Relaxed surfaces of BeInF5 (P-1)

Miller indices refer to the conventional cell with roughly a = 5.3 Å, b = 5.3 Å, c = 7.5 Å, alpha = 71.2°, beta = 70.2°, gamma = 86.4°. A slab's termination, or an adsorbate's site, needn't be the most stable one. Unless it was free, the lattice is the bulk crystal's, which may come from another functional.

A (01-1) slab (8 Be, 40 F and 8 In atoms), relaxed in r2SCAN+rVV10 with the first 24 atoms held:
56
Lattice="5.3074 0 0 2.4548 10.1059 0 0 0 29.288" pbc="T T F"
Be 0.534 0.189 12.123
F 2.657 8.791 12.054
F 1.939 0.412 12.71
F 1.411 3.314 12.76
In 3.103 2.117 12.886
In 6.985 7.17 12.886
F 4.796 0.92 13.012
F 4.268 3.821 13.063
Be 5.673 4.044 13.65
F 6.004 5.548 13.718
F 3.258 6.888 14.201
F 6.104 8.341 14.345
F 2.882 2.004 14.943
F 5.728 3.457 15.087
F 2.982 4.797 15.57
Be 3.313 6.301 15.638
F 4.718 6.524 16.225
F 4.19 9.425 16.276
In 2.002 3.175 16.402
In 5.883 8.228 16.402
F 2.268 7.031 16.528
F 7.047 9.933 16.578
Be 0.69 0.05 17.165
F 1.021 1.553 17.234
F 3.714 0.791 7.578
F 4.392 5.167 8.068
F 5.359 2.928 8.902
F 1.624 4.855 8.863
Be 5.435 4.462 9.023
F 4.402 7.708 9.301
In 4.269 1.224 9.364
F 6.969 7.529 9.428
In 3.174 6.058 9.541
Be 5.678 8.113 10.077
F 5.792 9.645 10.185
F 4.829 4.974 10.368
F 0.499 0.776 10.671
F 3.255 2.286 10.812
F 2.568 5.924 11.506
F 5.484 7.547 11.519
F 3.502 2.798 17.768
F 1.111 4.421 17.782
F 5.732 8.061 18.477
F 3.18 9.569 18.617
F 4.158 5.37 18.921
F 3.195 0.7 19.103
Be 3.309 2.232 19.211
In 5.813 4.287 19.747
F 2.019 2.817 19.86
In 4.717 9.121 19.924
F 4.585 2.637 19.987
Be 3.552 5.882 20.266
F 2.055 5.491 20.426
F 3.629 7.417 20.386
F 4.594 5.178 21.221
F 5.268 9.556 21.712

A (102) slab (8 Be, 40 F and 8 In atoms), relaxed in r2SCAN+rVV10:
56
Lattice="5.3311 0 0 1.7688 10.5817 0 0 0 27.9161" pbc="T T F"
F 5.007 0.145 7.49
F 3.648 6.002 7.593
F 2.279 8.415 8.234
F 2.295 2.478 8.509
Be 2.361 9.926 8.501
F 3.872 10.351 8.596
F 5.09 2.608 8.723
F 1.112 4.726 8.655
In 3.74 1.042 8.922
In 2.244 6.434 8.852
Be 1.09 3.255 9.131
F 6.912 10.302 9.799
F 6.11 7.104 10.172
F 3.324 5.879 10.533
F 1.216 3.238 10.692
F 3.538 1.569 10.901
F 4.801 9.283 11.844
F 2.403 8.683 11.907
F 1.287 0.562 12.15
Be 3.25 5.583 12.055
In 5.989 7.615 12.192
In 2.262 2.399 12.279
F 3.478 4.089 12.333
Be 3.428 9.688 12.48
F 1.839 5.955 12.577
F 4.332 6.476 12.71
F 0.89 3.064 13.66
F 3.408 1.649 13.844
F 3.521 9.541 14.02
F 6.041 8.132 14.206
F 2.597 4.719 15.16
F 5.09 5.239 15.291
Be 3.501 1.505 15.384
F 3.451 7.105 15.536
In 4.667 8.794 15.586
F 3.873 0.05 15.718
In 0.939 3.579 15.674
Be 3.679 5.611 15.814
F 2.127 1.91 16.02
F 4.525 2.512 15.956
F 3.391 9.626 16.963
F 5.716 7.959 17.172
F 3.606 5.316 17.337
F 0.82 4.09 17.694
F 5.362 0.908 18.067
Be 5.844 7.945 18.733
In 3.196 10.159 18.941
In 4.691 4.767 19.017
F 1.84 8.598 19.14
F 5.825 6.474 19.21
F 3.069 0.845 19.263
Be 4.578 1.276 19.364
F 4.635 8.718 19.355
F 4.653 2.786 19.637
F 3.291 5.204 20.277
F 0.163 0.475 20.374

A (011) slab (6 Be, 30 F and 6 In atoms), relaxed in r2SCAN+rVV10:
42
Lattice="5.3074 0 0 -2.2039 7.3429 0 0 0 27.6023" pbc="T T F"
F -0.066 5.201 7.204
F 1.52 2.781 7.451
F 3.991 2.501 7.785
Be 2.811 3.396 7.805
F 0.527 0.272 8.359
F 2.817 4.684 8.502
In -0.715 5.84 8.932
In 0.316 2.179 9.068
F 0.843 7.063 9.604
F 0.043 4.067 9.814
F 2.141 2.032 10.08
Be 3.09 0.892 10.6
F 4.511 1.484 10.654
F -1.687 6.18 10.748
F 2.676 0.409 11.991
F 1.813 5.105 12.213
Be 3.233 5.709 12.162
F -1.058 4.636 12.648
F 0.881 2.495 13.091
F -2.031 6.927 13.137
In 1.751 0.758 13.801
In 0.649 4.43 13.801
F 3.328 1.932 14.466
F 0.417 6.365 14.511
F 2.356 4.223 14.954
Be 3.372 3.15 15.44
F -0.515 3.755 15.389
F 0.825 1.108 15.611
F 4.298 0.032 16.949
F 2.984 2.679 16.854
Be 0.411 0.624 17.002
F -0.843 6.827 17.522
F 1.254 4.792 17.789
F 0.454 1.796 17.999
In 0.981 6.68 18.534
In 2.012 3.02 18.67
F 3.788 4.176 19.1
F 2.975 1.244 19.243
Be -1.513 5.463 19.797
F 2.614 6.358 19.817
F -0.222 6.079 20.152
F 1.363 3.659 20.398

A (100) slab (6 Be, 30 F and 6 In atoms), relaxed in r2SCAN+rVV10:
42
Lattice="5.3311 0 0 -2.9165 7.0901 0 0 0 28.1133" pbc="T T F"
F 2.818 5.42 7.434
F 1.382 2.654 7.577
Be 1.537 6.127 7.623
F 0.279 5.38 7.748
F 4.491 0.487 7.835
In 0.402 1.791 9.021
F -1.196 3.168 8.963
In -1.282 5.181 9.143
F 1.675 0.134 9.277
F 2.213 5.26 10.108
F 1.36 2.922 10.525
F 4.629 0.997 10.608
F -0.131 4.964 10.845
Be 1.303 4.375 11.014
Be 4.87 0.927 12.123
F 0.896 0.214 12.386
F 1.71 4.425 12.49
F -0.422 2.358 12.743
F 3.76 0.104 12.819
F -0.788 5.045 13.89
In 2.104 0.02 14.057
In 0.646 3.565 14.057
F 2.079 2.086 14.223
F -2.468 7.027 15.295
F 1.713 4.772 15.37
F -0.418 2.705 15.623
F 0.396 6.917 15.727
Be 1.753 6.203 15.99
Be -0.012 2.756 17.099
F 1.423 2.167 17.268
F 1.993 6.134 17.505
F -0.068 4.209 17.588
F 4.41 1.871 18.005
F -0.384 6.997 18.836
In 2.574 1.949 18.971
In 0.89 5.339 19.092
F 2.488 3.962 19.15
F 2.132 6.643 20.278
F 1.013 1.751 20.366
Be -0.246 1.003 20.49
F -0.09 4.476 20.536
F 3.805 1.711 20.679

A (001) slab (8 Be, 40 F and 8 In atoms), relaxed in r2SCAN+rVV10 with the first 18 atoms held:
56
Lattice="7.2902 0 0 -0.0345 7.748 0 0 0 27.6933" pbc="T T F"
F 2.348 1.305 11.978
F 5.976 5.179 11.978
Be 5.997 1.712 12.355
Be 2.335 5.586 12.355
F 5.02 2.702 13.046
F 1.358 6.576 13.046
F 7.015 1.213 13.4
F 3.352 5.087 13.4
In 1.684 0.721 13.847
In 5.312 4.595 13.847
F 3.644 0.228 14.294
F -0.018 4.102 14.294
F 1.976 2.613 14.648
F 5.604 6.487 14.648
Be 0.999 3.603 15.338
Be 4.627 7.477 15.338
F 1.02 0.136 15.716
F 4.648 4.01 15.716
F 3.761 4.14 7.723
F 1.336 6.604 7.781
F 6.548 0.203 8.775
Be 4.54 3.505 8.909
F 6.006 3.952 8.891
In 2.605 5.418 8.9
F 3.937 6.962 8.909
Be 0.561 7.47 8.89
F 4.321 2.013 9.145
F 1.359 3.805 9.153
F 1.695 0.695 9.452
F 0.668 6.205 10.038
F 3.896 4.244 10.134
In 3.536 0.601 10.4
In 7.178 4.311 10.535
F 6.762 2.432 11.229
F 3.004 6.392 11.193
F 5.141 0.591 11.701
F 1.538 4.387 11.822
F 5.458 0.928 15.871
F 1.855 4.724 15.993
F 0.234 2.883 16.464
F 3.958 6.671 16.5
In 7.108 1.004 17.159
In 3.46 4.714 17.294
F 3.1 1.071 17.56
F 6.294 6.858 17.656
F 5.302 4.62 18.242
F 5.637 1.51 18.541
F 2.676 3.302 18.548
F 0.991 1.363 18.802
Be 2.457 1.81 18.784
Be 6.401 5.593 18.803
F 3.025 6.101 18.784
In 4.357 7.645 18.793
F 0.448 5.112 18.918
F 5.626 6.459 19.912
F 3.236 1.175 19.97

A (01-1) slab (12 Be, 60 F and 12 In atoms), relaxed in r2SCAN+rVV10 with the first 28 atoms held:
84
Lattice="5.3074 0 0 2.4548 10.1059 0 0 0 36.3191" pbc="T T F"
F 2.882 2.004 14.943
F 5.728 3.457 15.087
F 2.982 4.797 15.57
Be 3.313 6.301 15.638
F 4.718 6.524 16.225
F 4.19 9.425 16.276
In 2.002 3.175 16.402
In 5.883 8.228 16.402
F 2.268 7.031 16.528
F 7.047 9.933 16.578
Be 0.69 0.05 17.165
F 1.021 1.553 17.234
F 3.582 2.893 17.717
F 1.121 4.346 17.861
F 5.661 8.116 18.458
F 3.2 9.568 18.602
F 3.306 0.802 19.085
Be 3.637 2.306 19.154
F 5.042 2.529 19.741
F 4.514 5.43 19.791
In 6.207 4.234 19.917
In 4.781 9.287 19.917
F 2.592 3.037 20.043
F 2.064 5.938 20.094
Be 3.469 6.161 20.681
F 3.8 7.665 20.749
F 6.361 9.005 21.232
F 1.445 0.352 21.376
F 3.634 0.857 7.572
F 4.382 5.159 8.094
F 5.364 2.932 8.932
F 1.616 4.868 8.879
Be 5.431 4.467 9.049
F 4.402 7.705 9.314
In 4.239 1.24 9.353
F 6.971 7.537 9.45
In 3.169 6.061 9.565
Be 5.675 8.122 10.088
F 5.782 9.655 10.183
F 4.828 4.983 10.396
F 0.515 0.705 10.574
F 3.234 2.314 10.8
F 2.548 5.904 11.525
F 5.484 7.569 11.537
Be 0.529 0.155 12.037
F 2.713 8.746 12.03
F 1.901 0.438 12.676
F 1.374 3.325 12.755
F 4.742 0.904 12.856
In 3.066 2.13 12.875
In 6.978 7.168 12.899
F 4.231 3.817 13.1
Be 5.645 4.057 13.654
F 5.963 5.564 13.729
F 3.257 6.897 14.208
F 6.107 8.357 14.347
F 5.983 4.105 21.972
F 3.525 5.565 22.111
F 6.127 6.898 22.59
Be 6.444 8.405 22.666
F 2.551 8.645 23.219
In 1.261 0.226 23.444
In 5.111 5.294 23.42
F 4.892 1.452 23.463
F 2.426 1.918 23.643
F 5.408 9.137 23.564
Be 3.799 2.201 24.282
F 4.069 3.715 24.289
F 1.298 4.893 24.782
F 4.235 6.558 24.795
F 1.093 0.041 25.519
F 3.813 1.651 25.745
F 1.954 7.479 25.923
F 1 2.807 26.136
Be 1.108 4.339 26.231
In 3.613 6.4 26.754
F 5.119 4.924 26.869
In 5.396 1.116 26.966
F 2.38 4.757 27.005
Be 6.659 7.994 27.27
F 5.166 7.594 27.44
F 6.726 9.53 27.386
F 2.401 7.303 28.225
F 0.691 1.499 28.748
